Relaxed structures from a DFT study of the Si vacancy on Ni/Si-terminated δ-Ni2Si(001)

They can include metastable forms and reference structures, such as a clean host or a free molecule. Learned potentials proposed many of the starting structures, and made any amorphous part.

A slab (Ni80Si47), relaxed in r2SCAN with the first 56 atoms held:
127
Lattice="7.3951 -9.8632 0 7.3951 9.8632 0 0 0 24" pbc="T T F"
Si 6.471 -5.966 6.5
Si 10.168 -5.966 6.5
Si 2.773 -1.035 6.5
Si 6.471 -1.035 6.5
Si 10.168 -1.035 6.5
Si 13.866 -1.035 6.5
Si 6.471 3.897 6.5
Si 10.168 3.897 6.5
Ni 6.471 -8.239 6.881
Ni 2.773 -3.308 6.881
Ni 6.471 -3.308 6.881
Ni 10.168 -3.308 6.881
Ni 2.773 1.624 6.881
Ni 6.471 1.624 6.881
Ni 10.168 1.624 6.881
Ni 6.471 6.555 6.881
Ni 8.319 -6.555 7.722
Ni 4.622 -1.624 7.722
Ni 8.319 -1.624 7.722
Ni 12.017 -1.624 7.722
Ni 4.622 3.308 7.722
Ni 8.319 3.308 7.722
Ni 12.017 3.308 7.722
Ni 8.319 8.239 7.722
Si 4.622 -3.897 8.103
Si 8.32 -3.897 8.103
Si 0.924 1.035 8.103
Si 4.622 1.035 8.103
Si 8.32 1.035 8.103
Si 12.017 1.035 8.103
Si 4.622 5.966 8.103
Si 8.32 5.966 8.103
Ni 6.471 -5.141 8.745
Ni 10.168 -5.141 8.745
Ni 2.773 -0.209 8.745
Ni 6.471 -0.209 8.745
Ni 10.168 -0.209 8.745
Ni 13.866 -0.209 8.745
Ni 6.471 4.722 8.745
Ni 10.168 4.722 8.745
Ni 6.471 -7.607 9.362
Ni 2.773 -2.675 9.362
Ni 6.471 -2.675 9.362
Ni 10.168 -2.675 9.362
Ni 2.773 2.256 9.362
Ni 6.471 2.256 9.362
Ni 10.168 2.256 9.362
Ni 6.471 7.188 9.362
Si 8.32 -6.363 10.004
Si 4.622 -1.431 10.004
Si 8.32 -1.431 10.004
Si 12.017 -1.431 10.004
Si 4.622 3.501 10.004
Si 8.32 3.501 10.004
Si 12.017 3.501 10.004
Si 8.319 8.432 10.004
Ni 4.631 -4.065 10.362
Ni 8.316 -4.079 10.371
Ni 0.933 0.858 10.421
Ni 4.613 0.858 10.421
Ni 8.315 0.855 10.384
Ni 12.022 0.855 10.384
Ni 4.626 5.785 10.371
Ni 8.31 5.798 10.362
Ni 6.462 -5.757 11.182
Ni 6.461 -0.836 11.246
Ni 13.876 -0.836 11.246
Ni 6.48 4.106 11.182
Ni 10.168 4.088 11.238
Ni 10.168 -5.84 11.304
Ni 2.773 -0.776 11.28
Ni 10.168 -0.847 11.271
Si 10.168 -3.563 11.614
Si 2.773 -3.481 11.595
Si 10.168 1.418 11.63
Si 6.484 -8.434 11.657
Si 6.482 -3.496 11.657
Si 6.458 1.429 11.657
Si 2.773 1.522 11.703
Si 6.46 6.368 11.657
Ni 4.622 -2.232 12.211
Ni 8.303 -2.219 12.239
Ni 12.034 -2.219 12.239
Ni 8.324 2.684 12.23
Ni 12.013 2.684 12.23
Ni 8.319 7.631 12.211
Ni 8.277 -7.143 12.269
Ni 4.664 2.72 12.269
Ni 4.59 -4.696 12.777
Ni 8.32 -4.681 12.8
Ni 8.235 0.256 12.837
Ni 12.102 0.256 12.837
Ni 4.622 5.182 12.8
Ni 8.352 5.167 12.777
Ni 1.016 0.25 12.994
Ni 4.53 0.25 12.994
Si 6.39 -5.913 13.407
Si 6.551 3.95 13.407
Si 2.773 -1.116 13.598
Si 6.384 -1.011 13.577
Si 13.953 -1.011 13.577
Si 10.168 -0.753 13.626
Si 10.168 3.956 13.588
Ni 10.168 -3.009 13.807
Ni 2.773 -3.412 13.921
Ni 10.168 1.684 13.94
Ni 6.583 -8.149 13.986
Ni 10.168 -5.852 14.035
Ni 6.519 -3.351 13.985
Ni 6.359 1.714 13.986
Ni 6.423 6.513 13.985
Si 1.529 2.024 14.377
Si 4.017 2.024 14.377
Ni 4.606 -1.92 14.643
Ni 8.336 7.943 14.643
Ni 8.282 -1.509 14.672
Ni 12.055 -1.509 14.672
Ni 8.284 3.315 14.692
Ni 12.053 3.315 14.692
Ni 7.833 -5.997 14.993
Si 4.636 -4.191 15.038
Si 8.515 -3.866 14.959
Si 11.821 -3.866 14.959
Si 8.265 0.936 15.021
Si 12.072 0.936 15.021
Ni 5.109 3.867 14.993
Si 8.306 5.672 15.038

A slab (Ni80Si47), relaxed in r2SCAN with the first 56 atoms held:
127
Lattice="7.3951 -9.8632 0 7.3951 9.8632 0 0 0 24" pbc="T T F"
Si 6.471 -5.966 6.5
Si 10.168 -5.966 6.5
Si 2.773 -1.035 6.5
Si 6.471 -1.035 6.5
Si 10.168 -1.035 6.5
Si 13.866 -1.035 6.5
Si 6.471 3.897 6.5
Si 10.168 3.897 6.5
Ni 6.471 -8.239 6.881
Ni 2.773 -3.308 6.881
Ni 6.471 -3.308 6.881
Ni 10.168 -3.308 6.881
Ni 2.773 1.624 6.881
Ni 6.471 1.624 6.881
Ni 10.168 1.624 6.881
Ni 6.471 6.555 6.881
Ni 8.319 -6.555 7.722
Ni 4.622 -1.624 7.722
Ni 8.319 -1.624 7.722
Ni 12.017 -1.624 7.722
Ni 4.622 3.308 7.722
Ni 8.319 3.308 7.722
Ni 12.017 3.308 7.722
Ni 8.319 8.239 7.722
Si 4.622 -3.897 8.103
Si 8.32 -3.897 8.103
Si 0.924 1.035 8.103
Si 4.622 1.035 8.103
Si 8.32 1.035 8.103
Si 12.017 1.035 8.103
Si 4.622 5.966 8.103
Si 8.32 5.966 8.103
Ni 6.471 -5.141 8.745
Ni 10.168 -5.141 8.745
Ni 2.773 -0.209 8.745
Ni 6.471 -0.209 8.745
Ni 10.168 -0.209 8.745
Ni 13.866 -0.209 8.745
Ni 6.471 4.722 8.745
Ni 10.168 4.722 8.745
Ni 6.471 -7.607 9.362
Ni 2.773 -2.675 9.362
Ni 6.471 -2.675 9.362
Ni 10.168 -2.675 9.362
Ni 2.773 2.256 9.362
Ni 6.471 2.256 9.362
Ni 10.168 2.256 9.362
Ni 6.471 7.188 9.362
Si 8.32 -6.363 10.004
Si 4.622 -1.431 10.004
Si 8.32 -1.431 10.004
Si 12.017 -1.431 10.004
Si 4.622 3.501 10.004
Si 8.32 3.501 10.004
Si 12.017 3.501 10.004
Si 8.319 8.432 10.004
Ni 4.627 -4.077 10.365
Ni 8.326 -4.078 10.404
Ni 0.939 0.863 10.374
Ni 4.615 0.871 10.388
Ni 8.318 0.859 10.371
Ni 12.013 0.856 10.368
Ni 4.62 5.79 10.419
Ni 8.306 5.789 10.377
Ni 6.475 -5.765 11.244
Ni 10.182 -5.741 11.234
Ni 2.768 -0.848 11.244
Ni 6.465 -0.829 11.23
Ni 13.873 -0.834 11.227
Ni 6.457 4.092 11.235
Ni 10.17 4.101 11.245
Ni 10.168 -0.854 11.285
Si 6.471 -8.414 11.599
Si 2.769 -3.491 11.604
Si 6.484 -3.502 11.628
Si 10.171 -3.443 11.644
Si 2.792 1.446 11.648
Si 10.17 1.443 11.605
Si 6.458 1.455 11.616
Si 6.45 6.363 11.66
Ni 8.318 -7.165 12.209
Ni 4.627 -2.247 12.21
Ni 8.327 2.71 12.223
Ni 12.017 2.721 12.232
Ni 8.31 7.616 12.249
Ni 8.268 -2.215 12.265
Ni 12.058 -2.201 12.287
Ni 4.637 2.736 12.339
Ni 4.652 -4.692 12.794
Ni 0.925 0.221 12.792
Ni 4.629 0.218 12.816
Ni 8.278 0.273 12.787
Ni 12.056 0.309 12.802
Ni 8.264 5.176 12.809
Ni 8.437 -4.679 12.936
Ni 4.517 5.202 13.024
Si 13.908 -0.918 13.541
Si 2.831 3.634 13.46
Si 6.55 -5.838 13.586
Si 2.823 -0.958 13.582
Si 6.391 -0.916 13.569
Si 6.37 3.963 13.567
Si 10.153 4.081 13.596
Si 10.151 -0.652 13.672
Ni 6.478 -8.131 13.888
Ni 2.746 -3.283 13.899
Ni 6.505 -3.255 13.93
Ni 10.144 -2.863 13.875
Ni 2.841 1.46 13.933
Ni 6.423 1.693 13.857
Ni 10.164 1.797 13.887
Ni 6.454 6.668 13.973
Ni 4.614 -1.831 14.637
Ni 8.251 3.388 14.645
Ni 8.397 -6.685 14.678
Ni 8.241 -1.396 14.696
Ni 12.058 -1.328 14.704
Ni 12.047 3.387 14.655
Ni 8.349 8.277 14.681
Si 4.621 -4.111 15.013
Si 0.917 0.876 15
Si 8.287 1.038 14.974
Si 12.008 1.023 15.018
Si 8.303 5.812 15.015
Si 8.374 -3.72 15.055
Si 11.935 -3.561 15.064
Ni 10.197 -4.943 15.22

A slab (Ni80Si47), relaxed in r2SCAN with the first 56 atoms held:
127
Lattice="7.3951 -9.8632 0 7.3951 9.8632 0 0 0 24" pbc="T T F"
Si 6.471 -5.966 6.5
Si 10.168 -5.966 6.5
Si 2.773 -1.035 6.5
Si 6.471 -1.035 6.5
Si 10.168 -1.035 6.5
Si 13.866 -1.035 6.5
Si 6.471 3.897 6.5
Si 10.168 3.897 6.5
Ni 6.471 -8.239 6.881
Ni 2.773 -3.308 6.881
Ni 6.471 -3.308 6.881
Ni 10.168 -3.308 6.881
Ni 2.773 1.624 6.881
Ni 6.471 1.624 6.881
Ni 10.168 1.624 6.881
Ni 6.471 6.555 6.881
Ni 8.319 -6.555 7.722
Ni 4.622 -1.624 7.722
Ni 8.319 -1.624 7.722
Ni 12.017 -1.624 7.722
Ni 4.622 3.308 7.722
Ni 8.319 3.308 7.722
Ni 12.017 3.308 7.722
Ni 8.319 8.239 7.722
Si 4.622 -3.897 8.103
Si 8.32 -3.897 8.103
Si 0.924 1.035 8.103
Si 4.622 1.035 8.103
Si 8.32 1.035 8.103
Si 12.017 1.035 8.103
Si 4.622 5.966 8.103
Si 8.32 5.966 8.103
Ni 6.471 -5.141 8.745
Ni 10.168 -5.141 8.745
Ni 2.773 -0.209 8.745
Ni 6.471 -0.209 8.745
Ni 10.168 -0.209 8.745
Ni 13.866 -0.209 8.745
Ni 6.471 4.722 8.745
Ni 10.168 4.722 8.745
Ni 6.471 -7.607 9.362
Ni 2.773 -2.675 9.362
Ni 6.471 -2.675 9.362
Ni 10.168 -2.675 9.362
Ni 2.773 2.256 9.362
Ni 6.471 2.256 9.362
Ni 10.168 2.256 9.362
Ni 6.471 7.188 9.362
Si 8.32 -6.363 10.004
Si 4.622 -1.431 10.004
Si 8.32 -1.431 10.004
Si 12.017 -1.431 10.004
Si 4.622 3.501 10.004
Si 8.32 3.501 10.004
Si 12.017 3.501 10.004
Si 8.319 8.432 10.004
Ni 4.628 -4.056 10.368
Ni 8.33 -4.077 10.4
Ni 0.926 0.846 10.398
Ni 4.619 0.84 10.388
Ni 8.315 0.858 10.376
Ni 12.014 0.857 10.377
Ni 4.616 5.782 10.398
Ni 8.312 5.799 10.368
Ni 6.47 -5.717 11.164
Ni 6.478 4.111 11.235
Ni 10.172 4.116 11.225
Ni 10.155 -5.821 11.296
Ni 13.866 -0.856 11.252
Ni 2.773 -0.838 11.277
Ni 6.47 -0.831 11.255
Ni 10.172 -0.84 11.254
Si 6.473 -8.464 11.638
Si 2.784 -3.453 11.613
Si 6.496 -3.46 11.632
Si 6.467 1.433 11.64
Si 10.157 1.434 11.619
Si 2.767 1.464 11.626
Si 6.452 6.373 11.648
Si 10.159 -3.555 11.658
Ni 8.252 -7.185 12.244
Ni 4.635 -2.212 12.249
Ni 4.649 2.681 12.194
Ni 8.326 2.724 12.233
Ni 12.01 2.701 12.202
Ni 8.306 7.628 12.235
Ni 8.326 -2.202 12.266
Ni 12.02 -2.23 12.265
Ni 4.638 -4.672 12.785
Ni 8.264 0.314 12.825
Ni 12.081 0.267 12.819
Ni 8.395 5.197 12.78
Ni 8.31 -4.715 12.914
Ni 0.992 0.233 12.911
Ni 4.56 0.265 12.905
Ni 4.573 5.138 12.885
Si 6.405 -6.026 13.332
Si 6.545 4.136 13.543
Si 13.965 -0.94 13.603
Si 6.375 -0.843 13.617
Si 10.179 -0.749 13.595
Si 10.22 4.002 13.566
Si 2.783 -0.947 13.667
Ni 2.772 1.918 13.836
Ni 2.84 -3.357 13.942
Ni 6.517 -3.143 13.905
Ni 10.167 -2.976 13.865
Ni 10.176 1.728 13.919
Ni 6.379 1.887 13.927
Ni 6.541 -8.215 13.967
Ni 6.417 6.568 13.966
Si 4.492 3.18 14.424
Si 8.366 -6.891 14.563
Ni 8.362 7.994 14.643
Ni 10.084 -5.387 14.702
Ni 4.601 -1.818 14.671
Ni 12.065 -1.459 14.687
Ni 8.288 -1.362 14.683
Ni 12.083 3.315 14.693
Ni 8.35 3.39 14.671
Si 4.788 -4.136 15.044
Si 11.864 -3.817 15.014
Si 8.433 -3.632 15.035
Si 12.021 0.936 15.029
Si 8.252 1.036 15
Si 8.327 5.738 15.026
Ni 6.932 -5.247 15.311

A slab (Ni80Si47), relaxed in r2SCAN with the first 56 atoms held:
127
Lattice="7.3951 -9.8632 0 7.3951 9.8632 0 0 0 24" pbc="T T F"
Si 6.471 -5.966 6.5
Si 10.168 -5.966 6.5
Si 2.773 -1.035 6.5
Si 6.471 -1.035 6.5
Si 10.168 -1.035 6.5
Si 13.866 -1.035 6.5
Si 6.471 3.897 6.5
Si 10.168 3.897 6.5
Ni 6.471 -8.239 6.881
Ni 2.773 -3.308 6.881
Ni 6.471 -3.308 6.881
Ni 10.168 -3.308 6.881
Ni 2.773 1.624 6.881
Ni 6.471 1.624 6.881
Ni 10.168 1.624 6.881
Ni 6.471 6.555 6.881
Ni 8.319 -6.555 7.722
Ni 4.622 -1.624 7.722
Ni 8.319 -1.624 7.722
Ni 12.017 -1.624 7.722
Ni 4.622 3.308 7.722
Ni 8.319 3.308 7.722
Ni 12.017 3.308 7.722
Ni 8.319 8.239 7.722
Si 4.622 -3.897 8.103
Si 8.32 -3.897 8.103
Si 0.924 1.035 8.103
Si 4.622 1.035 8.103
Si 8.32 1.035 8.103
Si 12.017 1.035 8.103
Si 4.622 5.966 8.103
Si 8.32 5.966 8.103
Ni 6.471 -5.141 8.745
Ni 10.168 -5.141 8.745
Ni 2.773 -0.209 8.745
Ni 6.471 -0.209 8.745
Ni 10.168 -0.209 8.745
Ni 13.866 -0.209 8.745
Ni 6.471 4.722 8.745
Ni 10.168 4.722 8.745
Ni 6.471 -7.607 9.362
Ni 2.773 -2.675 9.362
Ni 6.471 -2.675 9.362
Ni 10.168 -2.675 9.362
Ni 2.773 2.256 9.362
Ni 6.471 2.256 9.362
Ni 10.168 2.256 9.362
Ni 6.471 7.188 9.362
Si 8.32 -6.363 10.004
Si 4.622 -1.431 10.004
Si 8.32 -1.431 10.004
Si 12.017 -1.431 10.004
Si 4.622 3.501 10.004
Si 8.32 3.501 10.004
Si 12.017 3.501 10.004
Si 8.319 8.432 10.004
Ni 4.628 -4.078 10.404
Ni 8.318 -4.073 10.419
Ni 0.918 0.871 10.388
Ni 4.62 0.859 10.371
Ni 8.316 0.856 10.368
Ni 12.032 0.863 10.374
Ni 4.608 5.789 10.377
Ni 8.324 5.786 10.365
Ni 10.154 -5.771 11.235
Ni 6.484 -5.741 11.234
Ni 2.767 -0.829 11.23
Ni 10.176 -0.834 11.227
Ni 13.861 -0.848 11.244
Ni 6.473 4.101 11.245
Ni 10.172 4.098 11.244
Ni 6.47 -0.854 11.285
Si 6.489 -8.417 11.648
Si 2.786 -3.502 11.628
Si 6.473 -3.443 11.644
Si 6.472 1.443 11.605
Si 10.169 1.449 11.599
Si 2.76 1.455 11.616
Si 6.466 6.372 11.604
Si 10.147 -3.5 11.66
Ni 12.008 -2.248 12.249
Ni 4.629 2.71 12.223
Ni 8.319 2.721 12.232
Ni 12.015 2.698 12.209
Ni 8.325 7.615 12.21
Ni 8.334 -7.127 12.339
Ni 4.571 -2.216 12.265
Ni 8.36 -2.201 12.287
Ni 0.932 0.218 12.816
Ni 12.018 0.221 12.792
Ni 4.58 0.273 12.787
Ni 8.359 0.309 12.802
Ni 4.566 5.175 12.809
Ni 8.349 5.17 12.794
Ni 4.739 -4.679 12.936
Ni 8.215 -4.661 13.023
Si 6.529 -6.229 13.46
Si 10.21 -0.918 13.542
Si 10.067 -5.901 13.567
Si 13.916 -0.958 13.582
Si 2.693 -0.916 13.569
Si 10.247 4.025 13.586
Si 6.455 4.08 13.596
Si 6.453 -0.652 13.671
Ni 6.539 -8.403 13.933
Ni 2.807 -3.256 13.93
Ni 6.447 -2.864 13.875
Ni 2.725 1.693 13.857
Ni 10.176 1.732 13.888
Ni 6.466 1.796 13.887
Ni 6.443 6.58 13.899
Ni 10.152 -3.195 13.973
Ni 4.553 3.388 14.645
Ni 8.311 8.032 14.637
Ni 12.046 -1.587 14.681
Ni 4.543 -1.396 14.695
Ni 8.36 -1.329 14.703
Ni 12.095 3.178 14.678
Ni 8.349 3.387 14.654
Si 12.01 0.877 15
Si 4.589 1.038 14.975
Si 8.31 1.023 15.018
Si 4.605 5.812 15.015
Si 8.319 5.752 15.012
Si 4.676 -3.72 15.055
Si 8.237 -3.561 15.064
Ni 6.5 -4.943 15.22
